Relaxed point defects in NaBiSiO5 (C2/c)

Each is one defect in a periodic cell, named by the atoms that it adds and removes. Nearby atoms may have rearranged, and its site needn't be the most stable one. Unless it was free, the lattice is the bulk crystal's, which may come from another functional.

O in place of one Na atom (Bi10Na9O51Si10, charge +1), loosely relaxed in r2SCAN:
80
Lattice="6.583 4.4402 -6.7243 7.1253 4.4402 6.6827 10.2813 -4.4402 -0.0312" pbc="T T T"
O 13.798 1.967 -5.931
Si 12.679 2.817 -5.109
O 9.091 3.624 -5.07
O 11.548 1.878 -4.388
O 18.249 2.134 -4.31
O 6.391 3.719 -3.854
O 13.392 3.746 -3.944
Bi 11.875 -0.007 -3.449
Bi 8.329 4.326 -3.327
Bi 15.274 4.407 -3.233
O 10.245 5.136 -2.86
O 13.791 0.668 -2.835
O 6.912 0.554 -2.729
O 12.208 -1.873 -2.511
O 8.76 2.502 -2.423
O 15.651 2.574 -2.318
Na 14.692 -1.369 -2.143
Na 11.285 3.119 -2.122
O 11.074 0.951 -1.831
Si 11.089 -2.792 -1.742
O 4.161 0.888 -1.709
O 17.887 0.855 -1.721
Si 7.623 1.577 -1.677
Si 14.477 1.599 -1.69
O 14.4 5.377 -1.682
Si 10.982 6.083 -1.719
Na 7.533 -1.395 -1.532
Na 17.832 3.05 -1.373
O 9.918 -1.806 -1.109
O 6.495 2.537 -0.974
O 20.186 2.589 -0.971
O 13.346 2.533 -0.944
O 11.701 5.017 -0.698
O 8.33 0.59 -0.56
O 15.159 0.552 -0.63
O 1.496 0.731 -0.543
O 18.642 5.081 -0.545
Bi 10.323 0.031 -0.204
Bi 3.42 0.03 -0.007
Bi 6.824 4.375 0.002
Bi 13.657 4.427 -0.03
Bi 20.641 4.47 -0.045
O 12.253 -0.623 0.383
O 22.556 3.695 0.415
O 15.627 3.782 0.484
O 5.36 -0.527 0.645
O 8.77 3.703 0.558
O 17.479 1.852 0.83
O 10.657 1.759 0.931
O 14.048 6.274 0.944
O 3.73 1.837 1.037
Na 13.058 1.395 1.353
Si 12.954 -1.508 1.533
Na 9.562 5.769 1.484
Na 16.421 5.831 1.451
Si 9.495 2.707 1.634
Si 16.353 2.802 1.578
O 12.884 3.542 1.645
O 19.894 3.555 1.625
Si 12.891 7.215 1.646
O 10.306 -2.288 1.747
O 9.802 -1.022 1.733
O 6.086 3.528 1.697
Na 5.945 1.362 1.966
O 8.389 1.668 2.299
O 15.241 1.863 2.326
O 11.761 6.253 2.361
O 13.601 -0.522 2.629
O 17.075 3.841 2.607
O 10.173 3.712 2.725
Bi 15.564 0.022 3.298
Bi 12.095 4.38 3.337
O 17.503 0.571 3.939
O 10.625 0.575 4.034
O 5.53 2.553 4.234
O 12.432 2.567 4.345
O 14.737 0.874 4.949
Si 11.329 1.619 5.092
Na 7.611 3.138 5.482
O 10.193 2.543 5.855

O in place of one Na atom (Bi10Na9O51Si10, charge -1), loosely relaxed in r2SCAN:
80
Lattice="6.583 4.4402 -6.7243 7.1253 4.4402 6.6827 10.2813 -4.4402 -0.0312" pbc="T T T"
O 13.667 1.99 -6.067
Si 12.612 2.806 -5.132
O 9.149 3.589 -5.092
O 15.992 1.956 -4.972
Na 9.161 1.389 -4.922
O 11.506 1.83 -4.429
O 18.561 1.96 -4.153
O 13.372 3.723 -4.018
O 6.456 3.743 -3.887
Bi 11.884 0.023 -3.407
Bi 8.388 4.437 -3.394
Bi 15.269 4.451 -3.332
O 6.921 0.612 -2.805
O 13.8 0.689 -2.796
O 10.35 4.963 -2.714
O 12.231 -1.879 -2.517
O 8.738 2.547 -2.457
O 15.626 2.645 -2.226
Na 14.623 -1.361 -1.984
Na 18.027 3.064 -1.9
Si 11.096 -2.811 -1.777
O 4.184 0.887 -1.718
O 11.074 0.881 -1.737
O 17.902 0.868 -1.732
Si 7.6 1.626 -1.712
Si 14.481 1.638 -1.657
O 14.421 5.349 -1.702
Si 11.052 6.045 -1.711
Na 7.573 -1.398 -1.602
Na 10.851 3.065 -1.376
O 9.91 -1.863 -1.181
O 6.477 2.58 -0.991
O 20.222 2.573 -1.02
O 13.327 2.534 -0.888
O 18.645 5.009 -0.684
O 8.271 0.625 -0.61
O 15.146 0.582 -0.588
O 1.493 0.694 -0.585
O 11.759 5.098 -0.567
Bi 10.258 -0.049 -0.086
Bi 20.615 4.453 -0.073
Bi 3.416 0.021 -0.023
Bi 6.843 4.43 -0.032
Bi 13.705 4.437 -0.014
O 22.536 3.706 0.413
O 12.238 -0.707 0.512
O 8.815 3.783 0.504
O 5.327 -0.532 0.612
O 15.65 3.844 0.564
O 10.635 1.872 0.881
O 17.503 1.87 0.859
O 14.059 6.306 0.927
O 3.816 1.847 0.956
Na 13.058 1.351 1.339
Na 9.542 5.827 1.522
Si 12.992 -1.621 1.633
Si 9.49 2.783 1.625
Si 16.385 2.815 1.602
O 12.917 3.538 1.649
O 19.882 3.598 1.633
Si 12.909 7.253 1.642
O 6.136 3.543 1.659
Na 6.029 1.359 1.794
O 9.846 -1.296 1.866
O 8.35 1.832 2.312
O 15.27 1.871 2.34
O 11.777 6.298 2.367
O 13.69 -0.514 2.614
O 10.175 3.808 2.703
O 17.091 3.821 2.674
Bi 15.609 0.003 3.276
Bi 12.109 4.416 3.308
O 17.565 0.537 3.873
O 10.665 0.667 3.885
O 5.575 2.518 4.21
O 12.475 2.604 4.327
O 14.795 0.847 4.942
Si 11.349 1.627 5.018
Na 7.688 3.093 5.394
O 10.215 2.555 5.773

O in place of one Na atom (Bi10Na9O51Si10, charge -3, atomic moments summing to 1.7 μB), loosely relaxed in r2SCAN:
80
Lattice="6.583 4.4402 -6.7243 7.1253 4.4402 6.6827 10.2813 -4.4402 -0.0312" pbc="T T T"
O 13.659 1.974 -5.946
Si 12.532 2.804 -5.084
O 9.16 3.582 -5.09
O 15.781 1.242 -4.781
Na 9.04 1.387 -4.721
O 11.416 1.799 -4.43
O 18.542 1.959 -4.203
O 13.202 3.748 -3.975
O 6.516 3.641 -3.873
Bi 8.422 4.461 -3.391
Bi 11.832 0.047 -3.313
O 6.95 0.703 -2.863
O 13.779 0.691 -2.751
O 10.354 4.986 -2.68
O 12.248 -1.911 -2.554
O 8.756 2.593 -2.415
O 15.62 2.618 -2.173
Na 14.596 -1.346 -1.955
Na 17.981 3.104 -1.871
Si 11.083 -2.811 -1.803
O 17.857 0.899 -1.766
O 14.497 5.29 -1.784
Na 7.669 -1.353 -1.674
O 4.27 0.9 -1.686
O 11.012 0.857 -1.66
Si 7.584 1.671 -1.7
Si 11.072 6.081 -1.698
Si 14.482 1.645 -1.616
Na 10.877 3.06 -1.301
O 9.941 -1.884 -1.187
O 20.228 2.62 -1.04
O 6.468 2.651 -1.002
O 13.319 2.518 -0.836
O 1.495 0.604 -0.691
O 18.677 5.059 -0.678
O 15.125 0.562 -0.554
O 8.181 0.675 -0.596
O 11.78 5.128 -0.575
Bi 13.745 4.469 -0.098
Bi 3.404 0.004 -0.042
Bi 17.118 0.053 -0.049
Bi 20.607 4.47 -0.035
Bi 10.226 -0.06 0.069
O 22.512 3.66 0.418
O 12.342 -0.729 0.494
O 5.3 -0.61 0.543
O 8.817 3.982 0.542
O 15.657 3.895 0.61
O 10.617 2.083 0.844
O 17.476 1.933 0.865
O 14.072 6.276 0.933
O 3.856 1.788 1.008
Na 12.978 1.392 1.38
Si 13.04 -1.625 1.627
Na 6.174 1.361 1.585
Si 16.351 2.842 1.634
Si 9.491 2.921 1.632
O 6.058 3.573 1.63
O 12.973 3.606 1.625
Si 12.93 7.217 1.624
O 9.608 -2.052 1.749
O 19.831 3.65 1.68
Na 9.393 5.902 1.828
O 15.239 1.878 2.351
O 8.357 2.058 2.388
O 11.765 6.327 2.373
O 13.688 -0.54 2.672
O 17.05 3.801 2.747
O 10.163 3.917 2.78
Bi 8.731 -0.061 3.226
Bi 15.603 0.007 3.295
Bi 12.146 4.452 3.286
O 17.587 0.591 3.75
O 10.778 0.699 3.844
O 5.601 2.534 4.211
O 12.563 2.649 4.31
Na 8.154 3.02 4.599
O 14.826 0.866 4.982
Si 11.425 1.649 4.962
O 10.259 2.585 5.668

O in place of one Na atom (Bi10Na9O51Si10, charge -2, atomic moments summing to 0.8 μB), loosely relaxed in r2SCAN:
80
Lattice="6.583 4.4402 -6.7243 7.1253 4.4402 6.6827 10.2813 -4.4402 -0.0312" pbc="T T T"
O 13.676 1.963 -5.973
Si 12.573 2.802 -5.106
O 9.157 3.576 -5.095
Na 9.058 1.386 -4.753
O 15.819 1.396 -4.737
O 11.462 1.838 -4.394
O 18.522 1.952 -4.217
O 13.3 3.767 -4.02
O 6.5 3.676 -3.873
Bi 15.313 4.392 -3.428
Bi 8.418 4.456 -3.395
Bi 11.842 0.046 -3.335
O 6.944 0.683 -2.847
O 13.785 0.701 -2.764
O 10.359 4.986 -2.702
O 12.245 -1.902 -2.551
O 8.749 2.585 -2.427
O 15.623 2.637 -2.18
Na 14.593 -1.35 -1.954
Na 18.029 3.081 -1.873
Si 11.083 -2.809 -1.802
O 17.88 0.891 -1.754
O 14.48 5.305 -1.768
Na 7.652 -1.361 -1.667
O 4.259 0.892 -1.682
O 11.022 0.85 -1.667
Si 7.586 1.664 -1.698
Si 11.077 6.074 -1.713
Si 14.47 1.652 -1.624
Na 10.864 3.052 -1.328
O 9.937 -1.879 -1.18
O 6.464 2.643 -1.003
O 20.234 2.607 -1.045
O 13.313 2.544 -0.864
O 1.495 0.607 -0.69
O 18.663 5.041 -0.689
O 15.127 0.589 -0.559
O 8.199 0.676 -0.588
O 11.779 5.118 -0.584
Bi 17.119 0.044 -0.057
Bi 13.727 4.472 -0.065
Bi 20.609 4.458 -0.052
Bi 3.404 0 -0.04
Bi 10.23 -0.069 0.052
O 22.514 3.698 0.441
O 12.326 -0.724 0.491
O 5.309 -0.602 0.558
O 8.8 3.922 0.565
O 15.647 3.887 0.596
O 10.641 2.047 0.849
O 17.478 1.925 0.857
O 14.063 6.286 0.939
O 3.846 1.792 1.001
Na 12.998 1.38 1.366
Si 13.026 -1.628 1.623
Na 6.162 1.364 1.559
Si 16.354 2.841 1.624
Si 9.513 2.885 1.634
O 6.089 3.568 1.642
O 12.945 3.592 1.635
Si 12.92 7.234 1.635
O 19.827 3.646 1.662
O 9.558 -1.874 1.806
Na 9.391 5.889 1.826
O 15.245 1.876 2.346
O 8.384 1.964 2.387
O 11.765 6.322 2.378
O 13.681 -0.548 2.667
O 17.057 3.814 2.724
O 10.157 3.878 2.785
Bi 15.595 0.005 3.298
Bi 12.135 4.446 3.303
O 17.582 0.594 3.757
O 10.74 0.661 3.843
O 5.612 2.532 4.21
O 12.53 2.615 4.289
Na 8.113 3.042 4.671
O 14.814 0.863 4.974
Si 11.399 1.635 4.969
O 10.243 2.568 5.678

O in place of one Si atom (Bi10Na10O51Si9, charge +2), loosely relaxed in r2SCAN:
80
Lattice="6.583 4.4402 -6.7243 7.1253 4.4402 6.6827 10.2813 -4.4402 -0.0312" pbc="T T T"
O 13.789 1.85 -5.788
Na 16.06 1.371 -5.171
Si 12.659 2.824 -5.117
O 9.285 3.533 -5.089
O 18.335 1.869 -4.431
O 11.536 1.917 -4.317
O 13.289 3.935 -4.089
O 6.479 3.776 -4.018
Bi 8.398 4.434 -3.483
Bi 11.763 0.034 -3.383
O 10.285 5.158 -2.861
O 6.979 0.642 -2.753
O 13.935 0.681 -2.649
O 15.441 2.467 -2.588
O 12.155 -1.842 -2.436
O 8.791 2.664 -2.393
Na 11.121 3.103 -2.209
Na 18.278 3.133 -2.191
O 17.744 0.977 -1.906
O 14.424 1.769 -1.805
Si 11.041 -2.795 -1.676
O 4.239 0.93 -1.707
O 11.046 0.925 -1.703
Si 7.706 1.652 -1.699
O 14.554 5.327 -1.69
Si 11.053 6.053 -1.73
Na 7.559 -1.358 -1.499
O 13.309 2.627 -1.415
Na 14.343 -1.306 -1.288
O 20.222 2.526 -0.958
O 9.924 -1.847 -0.934
O 6.613 2.597 -0.882
O 11.772 4.923 -0.775
O 18.584 5.023 -0.651
O 1.483 0.662 -0.557
O 8.387 0.669 -0.58
Bi 3.438 -0.005 -0.06
Bi 13.693 4.416 -0.062
Bi 7.138 4.493 -0.108
Bi 10.316 0.025 0.011
Bi 20.533 4.401 -0.014
O 5.385 -0.696 0.441
O 15.589 3.614 0.421
O 22.51 3.761 0.444
O 12.28 -0.597 0.536
O 15.372 -0.041 0.461
O 8.961 3.94 0.627
O 14.066 6.294 0.824
O 3.779 1.865 0.896
O 17.519 1.812 0.988
O 10.668 1.856 0.986
Na 16.498 5.771 1.186
Na 6.172 1.39 1.281
Si 12.935 -1.647 1.617
Si 16.307 2.755 1.617
O 12.941 3.523 1.616
O 5.847 3.63 1.551
Si 12.918 7.205 1.581
O 9.499 -0.857 1.694
Si 9.56 2.824 1.692
O 19.95 3.605 1.791
Na 12.801 1.352 1.99
Na 9.408 5.842 2.087
O 8.31 1.955 2.309
O 11.801 6.23 2.276
O 15.214 1.891 2.48
O 17.023 3.885 2.567
O 13.572 -0.699 2.801
O 10.228 3.769 2.836
Bi 8.616 0.106 3.275
Bi 12.178 4.444 3.322
Bi 15.509 0.016 3.398
O 10.612 0.637 3.871
O 17.483 0.615 3.923
O 12.465 2.542 4.239
O 5.619 2.574 4.302
O 14.692 0.886 5.04
Si 11.318 1.621 4.987
Na 7.757 3.077 5.293
O 10.194 2.548 5.743

O in place of one Si atom (Bi10Na10O51Si9, charge -2), loosely relaxed in r2SCAN:
80
Lattice="6.583 4.4402 -6.7243 7.1253 4.4402 6.6827 10.2813 -4.4402 -0.0312" pbc="T T T"
O 13.796 1.902 -5.797
Na 16.165 1.413 -5.242
Si 12.626 2.832 -5.114
O 9.255 3.601 -4.993
O 11.521 1.893 -4.359
O 18.416 1.877 -4.381
O 13.268 3.923 -4.098
O 6.514 3.829 -4.005
Bi 11.879 0.012 -3.42
Bi 15.205 4.42 -3.379
Bi 8.41 4.483 -3.33
O 14.112 0.429 -3.222
O 15.576 2.202 -2.981
O 6.929 0.641 -2.802
O 10.338 5.074 -2.683
O 12.213 -1.851 -2.421
O 8.748 2.58 -2.429
O 14.664 1.392 -2.334
Si 11.087 -2.776 -1.677
O 4.139 0.877 -1.706
O 11.185 0.895 -1.697
O 17.804 0.853 -1.709
Si 7.641 1.61 -1.702
O 14.45 5.389 -1.737
Na 14.439 -1.336 -1.553
Si 10.974 6.136 -1.617
Na 10.921 3.105 -1.457
Na 17.723 3.052 -1.29
O 9.947 -1.839 -0.967
O 20.072 2.652 -1.015
O 13.117 2.782 -0.963
O 6.529 2.462 -0.878
O 8.384 0.568 -0.686
O 1.473 0.696 -0.496
O 18.576 5.141 -0.512
O 11.607 5.257 -0.407
O 15.11 0.287 -0.13
Bi 13.616 4.444 -0.063
Bi 20.549 4.496 -0.075
Bi 17.045 -0.055 0.042
Bi 3.408 0.005 0.01
Bi 10.331 0.028 -0.028
O 5.352 -0.668 0.463
O 12.277 -0.677 0.483
O 8.777 3.778 0.478
O 15.656 3.805 0.53
O 22.496 3.819 0.506
O 10.658 1.948 0.816
Na 13.375 1.385 0.915
O 3.832 1.862 0.939
O 17.507 1.895 0.894
O 14.028 6.323 0.869
Na 6.222 1.365 1.312
Na 9.676 5.789 1.333
Si 12.968 -1.625 1.62
Si 9.494 2.807 1.6
Si 16.378 2.828 1.618
O 19.769 3.543 1.571
Na 16.324 5.833 1.569
Si 12.901 7.251 1.641
O 9.571 -0.816 1.655
O 12.987 3.551 1.741
O 6.396 3.48 1.93
O 8.432 1.788 2.284
O 15.291 1.911 2.442
O 11.798 6.319 2.398
O 13.658 -0.602 2.679
O 10.157 3.848 2.666
O 17.055 3.861 2.714
Bi 15.58 -0.018 3.309
Bi 12.098 4.412 3.334
O 17.494 0.614 4.006
O 10.581 0.517 4.084
O 12.373 2.571 4.334
O 5.542 2.629 4.43
Na 14.942 3.075 4.652
O 14.741 0.902 4.963
Si 11.267 1.624 5.066
Na 7.711 3.104 5.328
O 10.119 2.568 5.791

O in place of one Si atom (Bi10Na10O51Si9, charge -4), loosely relaxed in r2SCAN:
80
Lattice="6.583 4.4402 -6.7243 7.1253 4.4402 6.6827 10.2813 -4.4402 -0.0312" pbc="T T T"
O 13.79 1.946 -5.934
Na 16.094 1.386 -5.157
Si 12.624 2.857 -5.212
O 9.224 3.577 -5.032
O 11.479 1.963 -4.541
O 18.431 1.866 -4.353
O 13.284 3.92 -4.168
O 6.53 3.787 -4
Bi 11.913 0.113 -3.384
Bi 15.197 4.438 -3.37
O 14.421 0.612 -3.341
Bi 8.429 4.443 -3.34
O 6.94 0.626 -2.799
O 15.821 2.339 -2.806
O 10.358 4.997 -2.674
O 12.196 -1.997 -2.493
O 8.744 2.565 -2.379
O 14.888 1.453 -2.328
Si 11.088 -2.813 -1.672
Na 14.462 -1.302 -1.739
O 17.834 0.827 -1.704
O 4.161 0.897 -1.709
Si 7.623 1.595 -1.679
O 14.442 5.418 -1.684
O 11.006 0.941 -1.6
Si 10.97 6.112 -1.644
Na 10.827 3.125 -1.264
Na 17.743 3.052 -1.349
O 20.072 2.667 -1.155
O 9.957 -1.875 -0.954
O 13.076 2.748 -0.99
O 6.506 2.485 -0.9
O 8.289 0.568 -0.608
O 18.578 5.12 -0.562
O 1.46 0.653 -0.465
O 11.625 5.277 -0.415
O 15.063 0.22 -0.137
Bi 13.601 4.409 -0.08
Bi 20.56 4.458 -0.093
Bi 3.418 0.014 -0.004
Bi 10.282 0.026 0.002
Bi 17.024 -0.039 0.016
O 5.394 -0.577 0.377
O 12.258 -0.716 0.473
O 15.623 3.74 0.452
O 22.56 3.785 0.461
O 8.773 3.827 0.557
Na 13.34 1.354 0.896
O 10.632 1.945 0.941
O 17.48 1.888 0.895
O 14.035 6.264 0.9
O 3.839 1.84 0.985
Na 6.251 1.371 1.279
Na 16.46 5.803 1.377
O 19.858 3.56 1.532
Si 12.96 -1.635 1.611
Si 16.347 2.84 1.614
Si 12.911 7.228 1.628
O 9.562 -0.838 1.657
Si 9.479 2.829 1.666
O 12.959 3.542 1.72
O 6.408 3.485 1.903
Na 9.362 5.852 1.887
O 8.387 1.828 2.337
O 15.271 1.893 2.428
O 11.793 6.331 2.415
O 13.644 -0.59 2.653
O 17.019 3.881 2.653
O 10.136 3.846 2.767
Bi 15.571 -0.039 3.293
Bi 12.11 4.422 3.332
O 17.468 0.543 4.04
O 10.602 0.587 4.018
O 12.417 2.59 4.339
O 5.542 2.578 4.368
Na 14.958 3.058 4.707
O 14.73 0.876 4.936
Si 11.297 1.634 5.04
Na 7.622 3.112 5.441
O 10.152 2.565 5.785

O in place of one Si atom (Bi10Na10O51Si9, charge +3, atomic moments summing to 0.9 μB), loosely relaxed in r2SCAN:
80
Lattice="6.583 4.4402 -6.7243 7.1253 4.4402 6.6827 10.2813 -4.4402 -0.0312" pbc="T T T"
O 13.769 1.845 -5.758
Si 12.641 2.825 -5.09
O 9.309 3.525 -5.111
Na 15.981 1.358 -5.018
O 18.345 1.882 -4.454
O 11.508 1.913 -4.309
O 13.275 3.945 -4.076
O 6.49 3.755 -4.02
Bi 8.405 4.434 -3.533
Bi 11.738 0.027 -3.383
O 10.275 5.154 -2.859
O 7.006 0.653 -2.734
O 13.929 0.7 -2.651
O 15.419 2.472 -2.633
O 12.139 -1.842 -2.432
O 8.764 2.743 -2.308
Na 11.121 3.101 -2.182
Na 18.262 3.157 -2.193
O 17.722 0.998 -1.972
O 14.415 1.783 -1.829
Si 11.028 -2.79 -1.664
O 4.288 0.935 -1.705
O 10.978 0.917 -1.72
Si 7.71 1.662 -1.679
O 14.553 5.336 -1.697
Si 11.044 6.053 -1.733
Na 14.322 -1.315 -1.45
O 13.306 2.631 -1.447
Na 7.459 -1.321 -1.276
O 20.217 2.536 -0.97
O 9.904 -1.849 -0.929
O 6.583 2.615 -0.858
O 11.772 4.937 -0.778
O 1.498 0.661 -0.573
O 18.568 5.031 -0.64
O 8.376 0.716 -0.526
Bi 7.324 4.471 -0.193
Bi 3.457 0.003 -0.079
Bi 13.688 4.407 -0.078
Bi 10.316 0.005 0.014
Bi 20.513 4.399 0.004
O 5.396 -0.692 0.45
O 15.59 3.59 0.374
O 12.291 -0.584 0.521
O 22.49 3.768 0.46
O 15.3 -0.151 0.576
O 9.098 3.96 0.641
O 14.062 6.282 0.809
O 17.504 1.758 0.92
O 3.803 1.887 0.884
O 10.7 1.83 0.993
Na 16.516 5.751 1.135
Na 6.186 1.386 1.303
O 5.888 3.736 1.48
Si 12.945 -1.636 1.597
Si 16.295 2.721 1.561
O 12.97 3.515 1.62
Si 12.919 7.195 1.57
O 9.492 -0.862 1.691
Si 9.619 2.801 1.721
O 19.916 3.583 1.792
Na 12.745 1.346 2.018
Na 9.434 5.828 2.16
O 8.325 1.976 2.303
O 11.812 6.225 2.289
O 15.192 1.794 2.351
O 17.02 3.813 2.534
O 13.583 -0.7 2.802
O 10.266 3.748 2.867
Bi 8.617 0.107 3.269
Bi 12.218 4.444 3.323
Bi 15.481 0.029 3.48
O 17.466 0.621 3.918
O 10.622 0.664 3.853
O 5.619 2.568 4.28
O 12.49 2.55 4.252
Si 11.326 1.635 4.983
O 14.659 0.936 5.074
Na 7.789 3.082 5.272
O 10.198 2.562 5.729

O in place of one Si atom (Bi10Na10O51Si9, charge +1, atomic moments summing to 0.9 μB), loosely relaxed in r2SCAN:
80
Lattice="6.583 4.4402 -6.7243 7.1253 4.4402 6.6827 10.2813 -4.4402 -0.0312" pbc="T T T"
O 13.787 1.844 -5.782
Na 16.027 1.357 -5.082
Si 12.663 2.832 -5.118
O 9.286 3.535 -5.089
O 18.336 1.851 -4.513
O 11.552 1.926 -4.303
O 13.296 3.961 -4.116
O 6.476 3.755 -4.017
Bi 8.396 4.442 -3.487
Bi 11.749 0.035 -3.361
O 10.307 5.155 -2.865
O 6.995 0.6 -2.793
O 13.948 0.672 -2.632
O 15.434 2.466 -2.637
O 12.153 -1.848 -2.444
O 8.782 2.628 -2.437
Na 18.332 3.153 -2.253
Na 11.1 3.104 -2.184
O 17.778 1.032 -2.004
O 14.43 1.78 -1.815
Si 11.042 -2.803 -1.683
O 4.231 0.915 -1.711
O 11.093 0.939 -1.673
Si 7.687 1.639 -1.72
O 14.564 5.323 -1.689
Si 11.058 6.05 -1.731
Na 7.583 -1.375 -1.539
O 13.328 2.639 -1.447
Na 14.411 -1.318 -1.289
O 9.928 -1.855 -0.94
O 6.584 2.527 -0.912
O 20.226 2.507 -0.939
O 11.784 4.919 -0.778
O 1.488 0.648 -0.575
O 8.396 0.64 -0.616
O 18.579 5.018 -0.638
Bi 3.434 0.001 -0.054
Bi 13.694 4.416 -0.055
Bi 7.131 4.551 -0.128
Bi 10.319 0.009 0.005
Bi 20.535 4.39 -0.024
O 5.383 -0.706 0.432
O 12.292 -0.587 0.511
O 15.265 -0.078 0.546
O 15.584 3.654 0.475
O 22.501 3.77 0.46
O 9.032 3.922 0.606
O 14.055 6.298 0.812
O 3.789 1.863 0.887
O 10.685 1.822 1.009
O 17.524 1.906 1.102
Na 6.216 1.408 1.19
Na 16.483 5.79 1.202
Si 12.937 -1.644 1.593
O 12.904 3.512 1.597
O 5.76 3.605 1.576
Si 12.91 7.201 1.584
O 9.503 -0.865 1.694
Si 9.586 2.833 1.678
Si 16.304 2.805 1.69
O 19.943 3.617 1.798
Na 12.793 1.345 1.996
Na 9.392 5.831 2.067
O 8.328 1.959 2.301
O 11.795 6.218 2.267
O 15.2 1.942 2.547
O 16.965 3.973 2.654
O 13.532 -0.711 2.815
O 10.242 3.745 2.866
Bi 8.625 0.114 3.265
Bi 12.182 4.436 3.322
Bi 15.495 0.018 3.403
O 10.618 0.639 3.879
O 17.476 0.602 3.934
O 12.469 2.535 4.252
O 5.619 2.584 4.326
O 14.676 0.876 5.043
Si 11.321 1.62 4.997
Na 7.75 3.079 5.277
O 10.196 2.542 5.753

O in place of one Si atom (Bi10Na10O51Si9, charge -1, atomic moments summing to 0.9 μB), loosely relaxed in r2SCAN:
80
Lattice="6.583 4.4402 -6.7243 7.1253 4.4402 6.6827 10.2813 -4.4402 -0.0312" pbc="T T T"
O 13.815 1.894 -5.801
Na 16.148 1.387 -5.204
Si 12.654 2.819 -5.102
O 9.267 3.589 -4.995
O 18.409 1.873 -4.377
O 11.549 1.876 -4.343
O 13.326 3.897 -4.08
O 6.521 3.807 -4.011
Bi 11.841 0.001 -3.412
Bi 8.415 4.473 -3.343
O 14.1 0.508 -3.161
O 15.555 2.239 -2.911
O 6.935 0.644 -2.789
O 10.333 5.081 -2.689
O 12.209 -1.845 -2.42
O 8.754 2.585 -2.415
O 14.557 1.515 -2.283
O 14.453 5.327 -1.753
Si 11.085 -2.785 -1.677
O 4.149 0.869 -1.698
O 11.19 0.896 -1.697
O 17.796 0.862 -1.735
Si 7.647 1.615 -1.693
Na 14.45 -1.354 -1.597
Si 10.982 6.132 -1.621
Na 10.884 3.118 -1.453
Na 17.729 3.053 -1.319
O 9.946 -1.838 -0.964
O 20.088 2.645 -0.992
O 6.535 2.472 -0.867
O 13.049 2.742 -0.911
O 8.39 0.572 -0.669
O 1.476 0.685 -0.506
O 18.577 5.121 -0.514
O 11.625 5.242 -0.425
O 15.127 0.363 -0.265
Bi 13.611 4.418 -0.053
Bi 20.558 4.496 -0.076
Bi 3.414 -0.001 0.012
Bi 10.325 0.019 -0.021
Bi 6.798 4.399 0.041
O 5.357 -0.669 0.503
O 12.258 -0.678 0.486
O 8.802 3.798 0.471
O 15.647 3.789 0.505
O 22.498 3.806 0.5
O 10.651 1.923 0.833
O 14.033 6.307 0.844
O 3.822 1.868 0.928
O 17.514 1.896 0.878
Na 13.352 1.368 0.978
Na 6.203 1.359 1.332
Na 9.669 5.813 1.359
Na 16.325 5.829 1.541
Si 12.958 -1.631 1.62
Si 9.504 2.824 1.596
Si 16.369 2.818 1.599
O 19.819 3.57 1.625
Si 12.91 7.234 1.629
O 9.572 -0.835 1.684
O 13.003 3.541 1.757
O 6.315 3.502 1.861
O 8.411 1.832 2.288
O 15.289 1.891 2.414
O 11.807 6.304 2.391
O 13.658 -0.586 2.652
O 10.174 3.848 2.667
O 17.038 3.859 2.694
Bi 8.653 0.031 3.316
Bi 15.573 -0.016 3.317
Bi 12.109 4.409 3.344
O 17.493 0.618 3.988
O 10.584 0.52 4.073
O 12.383 2.565 4.339
O 5.549 2.62 4.409
Na 14.939 3.076 4.646
O 14.74 0.905 4.961
Si 11.277 1.623 5.072
Na 7.721 3.076 5.312
O 10.125 2.558 5.796

O in place of one Si atom (Bi10Na10O51Si9, charge -3, atomic moments summing to 0.9 μB), loosely relaxed in r2SCAN:
80
Lattice="6.583 4.4402 -6.7243 7.1253 4.4402 6.6827 10.2813 -4.4402 -0.0312" pbc="T T T"
O 13.795 1.92 -5.881
Na 16.115 1.394 -5.191
Si 12.636 2.851 -5.178
O 9.226 3.581 -5.021
O 11.496 1.968 -4.462
O 18.424 1.866 -4.359
O 13.311 3.92 -4.145
O 6.52 3.799 -4.008
Bi 11.888 0.08 -3.412
Bi 15.213 4.464 -3.396
Bi 8.42 4.449 -3.333
O 14.319 0.557 -3.25
O 15.732 2.323 -2.915
O 6.933 0.63 -2.794
O 10.35 5.017 -2.686
O 12.202 -1.954 -2.484
O 8.743 2.572 -2.388
O 14.819 1.464 -2.323
Si 11.089 -2.801 -1.674
Na 14.463 -1.316 -1.658
O 17.807 0.834 -1.713
O 4.152 0.885 -1.71
Si 7.628 1.599 -1.681
O 14.46 5.381 -1.719
O 11.078 0.924 -1.626
Si 10.971 6.115 -1.641
Na 17.735 3.045 -1.345
Na 10.849 3.119 -1.321
O 20.068 2.66 -1.126
O 9.955 -1.862 -0.959
O 13.074 2.756 -0.982
O 6.514 2.471 -0.88
O 8.323 0.564 -0.631
O 1.464 0.667 -0.477
O 18.572 5.123 -0.547
O 11.628 5.266 -0.426
O 15.086 0.244 -0.126
Bi 13.601 4.415 -0.07
Bi 20.557 4.46 -0.105
Bi 3.415 0.012 0.004
Bi 10.299 0.029 -0.008
Bi 17.042 -0.049 0.024
O 5.389 -0.604 0.409
O 12.258 -0.71 0.477
O 8.787 3.833 0.538
O 15.63 3.755 0.47
O 22.543 3.794 0.468
Na 13.36 1.361 0.904
O 17.487 1.889 0.897
O 10.641 1.952 0.892
O 14.036 6.28 0.879
O 3.835 1.845 0.974
Na 6.232 1.374 1.3
Na 16.436 5.811 1.398
O 19.843 3.552 1.534
Si 12.96 -1.633 1.617
Si 9.493 2.831 1.641
Si 16.355 2.837 1.614
Si 12.908 7.23 1.625
O 9.567 -0.826 1.665
O 12.972 3.539 1.726
Na 9.388 5.834 1.836
O 6.404 3.484 1.911
O 8.398 1.825 2.301
O 15.281 1.9 2.437
O 11.795 6.323 2.405
O 13.647 -0.587 2.657
O 17.031 3.883 2.664
O 10.144 3.837 2.752
Bi 15.572 -0.033 3.296
Bi 12.114 4.417 3.328
O 10.588 0.563 4.034
O 17.481 0.566 4.028
O 12.4 2.583 4.34
O 5.542 2.588 4.378
Na 14.944 3.064 4.694
O 14.741 0.887 4.944
Si 11.284 1.63 5.049
Na 7.642 3.098 5.41
O 10.14 2.563 5.794
